Relaxed structures: F-43m AlP(100) on I-42m Cu2CdSnS4(001)

2 cells of AlP(100) on 1 of Cu2CdSnS4(001), with [001] along [100]; the film is strained by +1.8% and +1.8% in the plane and −1.7% along its normal. The learned potential PET-MAD placed the film on the substrate, for up to three pairs of terminations. DFT then relaxed up to 6 Å on each side of the interface, with the rest of the substrate held and the rest of the film rigid, and the same atoms of each slab alone.

The interface (14 Al, 5 Cd, 10 Cu, 14 P, 20 S and 5 Sn atoms), relaxed in r2SCAN+rVV10:
68
Lattice="5.559 0 0 0 5.559 0 0 0 57.6" pbc="T T F"
S 4.006 1.345 7.146
Cu 0.001 2.786 7.067
S 1.565 4.215 7.146
Cd 0.002 0 8.652
Sn 2.784 2.78 8.681
S 1.438 1.434 10.208
S 4.131 4.121 10.208
Cu 0.003 2.775 11.383
Cu 2.784 5.553 11.38
S 4.217 1.342 12.58
S 1.342 4.217 12.58
Sn 0 0 14.1
Cd 2.78 2.78 14.1
S 1.342 1.342 15.619
S 4.217 4.217 15.619
Cu 2.78 0 16.814
Cu 0 2.78 16.814
S 4.122 1.437 18.008
S 1.437 4.122 18.008
Cd 0 0 19.528
Sn 2.78 2.78 19.528
S 1.437 1.437 21.048
S 4.122 4.122 21.048
Cu 2.78 0 22.242
Cu 0 2.78 22.242
S 4.217 1.342 23.437
S 1.342 4.217 23.437
Sn 0 0 24.956
Cd 2.78 2.78 24.956
S 1.342 1.342 26.476
S 4.217 4.217 26.476
Cu 2.777 5.556 27.649
Cu 5.557 2.777 27.676
S 4.102 1.431 28.845
S 1.45 4.125 28.845
Cd 5.551 5.554 30.328
Sn 2.773 2.775 30.393
S 1.397 1.402 31.89
S 4.148 4.146 31.891
Cu 2.771 5.551 33.206
Al 5.55 2.772 33.305
P 4.138 1.331 34.381
P 1.401 4.215 34.381
Al 2.769 2.773 35.714
Al 5.548 5.552 35.746
P 1.389 1.383 37.074
P 4.149 4.162 37.074
Al 5.549 2.773 38.413
Al 2.77 5.553 38.421
P 4.16 1.383 39.761
P 1.381 4.163 39.761
Al 2.77 2.773 41.103
Al 5.55 5.552 41.103
P 1.381 1.383 42.446
P 4.16 4.163 42.446
Al 5.55 2.773 43.789
Al 2.77 5.552 43.789
P 4.16 1.383 45.131
P 1.381 4.163 45.131
Al 2.774 2.774 46.459
Al 5.554 5.555 46.486
P 1.396 1.401 47.814
P 4.148 4.153 47.811
Al 5.549 2.776 49.182
Al 2.772 5.553 49.18
Al 2.765 2.771 50.428
P 4.314 1.23 50.56
P 1.227 4.321 50.557

The strained slab of F-43m AlP(100) alone (14 Al and 14 P atoms), relaxed in r2SCAN+rVV10:
28
Lattice="5.559 0 0 0 5.559 0 0 0 30.24" pbc="T T F"
P 3.997 1.221 6.991
Al 5.55 2.772 7.003
P 1.541 4.325 6.989
Al 2.768 2.772 8.385
Al 5.547 5.551 8.385
P 1.369 1.39 9.755
P 4.165 4.153 9.755
Al 5.548 2.772 11.103
Al 2.768 5.552 11.087
P 4.159 1.381 12.437
P 1.38 4.161 12.437
Al 2.769 2.771 13.779
Al 5.549 5.551 13.779
P 1.38 1.381 15.122
P 4.159 4.161 15.122
Al 5.549 2.771 16.464
Al 2.769 5.551 16.464
P 4.159 1.381 17.807
P 1.38 4.161 17.807
Al 2.773 2.772 19.135
Al 5.553 5.554 19.161
P 1.395 1.399 20.49
P 4.147 4.152 20.487
Al 5.548 2.774 21.858
Al 2.771 5.551 21.855
Al 2.764 2.769 23.104
P 4.313 1.228 23.235
P 1.226 4.319 23.233

The interface (14 Al, 5 Cd, 10 Cu, 14 P, 20 S and 5 Sn atoms), relaxed in r2SCAN+rVV10:
68
Lattice="5.559 0 0 0 5.559 0 0 0 60.48" pbc="T T F"
Cu 0.001 2.786 7.775
S 4.006 1.345 7.855
S 1.565 4.215 7.854
Cd 0.002 0 9.36
Sn 2.784 2.78 9.389
S 1.438 1.434 10.917
S 4.131 4.121 10.916
Cu 0.003 2.775 12.091
Cu 2.784 5.553 12.088
S 4.217 1.342 13.288
S 1.342 4.217 13.288
Sn 0 0 14.808
Cd 2.78 2.78 14.808
S 1.342 1.342 16.328
S 4.217 4.217 16.328
Cu 2.78 0 17.522
Cu 0 2.78 17.522
S 4.122 1.437 18.717
S 1.437 4.122 18.717
Cd 0 0 20.236
Sn 2.78 2.78 20.236
S 1.437 1.437 21.756
S 4.122 4.122 21.756
Cu 2.78 0 22.95
Cu 0 2.78 22.95
S 4.217 1.342 24.145
S 1.342 4.217 24.145
Sn 0 0 25.665
Cd 2.78 2.78 25.665
S 1.342 1.342 27.184
S 4.217 4.217 27.184
Cu 2.858 0.081 28.328
Cu 0.031 2.805 28.438
S 1.488 4.231 29.514
S 4.124 1.443 29.649
Cd 5.266 5.242 31.02
Sn 2.314 2.48 31.066
S 4.339 3.319 32.604
S 1.576 0.165 32.896
Cu 0.642 2.2 33.193
P 1.517 4.016 34.264
Al 3.674 3.55 34.796
Al 0.966 0.502 35.223
P 2.343 2.031 36.343
P 4.854 4.872 36.39
Al 0.797 3.411 37.618
Al 3.53 0.634 37.811
P 4.982 2.046 39.047
P 2.128 4.774 39.067
Al 0.777 0.632 40.402
Al 3.557 3.412 40.402
P 2.167 2.022 41.745
P 4.947 4.802 41.745
Al 3.557 0.632 43.087
Al 0.777 3.412 43.087
P 4.947 2.022 44.43
P 2.167 4.802 44.43
Al 0.777 0.632 45.773
Al 3.557 3.412 45.773
P 2.167 2.021 47.089
P 4.945 4.805 47.131
Al 3.533 0.66 48.449
Al 0.802 3.391 48.442
P 4.948 2.029 49.801
P 2.165 4.801 49.801
Al 0.415 0.272 51.038
Al 3.924 3.782 51.041
P 4.917 4.84 52.723

The strained slab of F-43m AlP(100) alone (14 Al and 14 P atoms), relaxed in r2SCAN+rVV10:
28
Lattice="5.559 0 0 0 5.559 0 0 0 33.6" pbc="T T F"
P 2.152 4.805 7.162
Al 1.14 0.284 8.82
Al 3.191 3.792 8.819
P 2.168 2.037 10.067
P 4.944 4.818 10.067
Al 3.57 0.662 11.43
Al 0.759 3.41 11.427
P 4.946 2.035 12.783
P 2.166 4.813 12.76
Al 0.776 0.643 14.113
Al 3.555 3.423 14.113
P 2.165 2.033 15.456
P 4.945 4.812 15.456
Al 3.555 0.643 16.798
Al 0.776 3.423 16.798
P 4.945 2.033 18.141
P 2.165 4.812 18.141
Al 0.776 0.643 19.483
Al 3.555 3.423 19.483
P 2.165 2.032 20.799
P 4.943 4.816 20.842
Al 3.531 0.671 22.16
Al 0.8 3.402 22.153
P 4.946 2.04 23.512
P 2.163 4.812 23.512
Al 0.413 0.283 24.749
Al 3.922 3.793 24.751
P 4.915 4.851 26.434
